Relaxed crystal structures

Rb2LiTbCl6 (Fm-3m), relaxed in r2SCAN:
{"group": "Fm-3m", "cell": {"a": 10.364}, "sites": [["Rb", "8c", 0.25, 0.25, 0.25], ["Li", "4a", 0, 0, 0], ["Tb", "4b", 0.5, 0.5, 0.5], ["Cl", "24e", 0.2462, 0, 0]]}

LiTbSe2 (R-3m), relaxed in r2SCAN:
{"group": "R-3m", "cell": {"a": 4.074, "c": 19.484}, "sites": [["Li", "3a", 0, 0, 0], ["Tb", "3b", 0, 0, 0.5], ["Se", "6c", 0, 0, 0.2507]]}

Li3TbP2 (P-3m1), relaxed in r2SCAN:
{"group": "P-3m1", "cell": {"a": 4.111, "c": 6.63}, "sites": [["Li", "1a", 0, 0, 0], ["Li", "2d", "1/3", "2/3", 0.1458], ["Tb", "1b", 0, 0, 0.5], ["P", "2d", "1/3", "2/3", 0.753]]}

LiTbO2 (Pnma), relaxed in r2SCAN:
{"group": "Pnma", "cell": {"a": 11.23, "b": 3.39, "c": 5.283}, "sites": [["Li", "4c", 0.0657, 0.25, 0.0961], ["Tb", "4c", 0.3596, 0.25, 0.0453], ["O", "4c", 0.0268, 0.25, 0.743], ["O", "4c", 0.2036, 0.25, 0.3029]]}

Cs2LiTbCl6 (Fm-3m), relaxed in r2SCAN:
{"group": "Fm-3m", "cell": {"a": 10.509}, "sites": [["Cs", "8c", 0.25, 0.25, 0.25], ["Li", "4a", 0, 0, 0], ["Tb", "4b", 0.5, 0.5, 0.5], ["Cl", "24e", 0.2483, 0, 0]]}

Rb2LiTbCl6 (I4/m), relaxed in r2SCAN:
{"group": "I4/m", "cell": {"a": 7.258, "c": 10.532}, "sites": [["Rb", "4d", 0, 0.5, 0.25], ["Li", "2a", 0, 0, 0], ["Tb", "2b", 0, 0, 0.5], ["Cl", "4e", 0, 0, 0.2492], ["Cl", "8h", 0.207, 0.2853, 0]]}
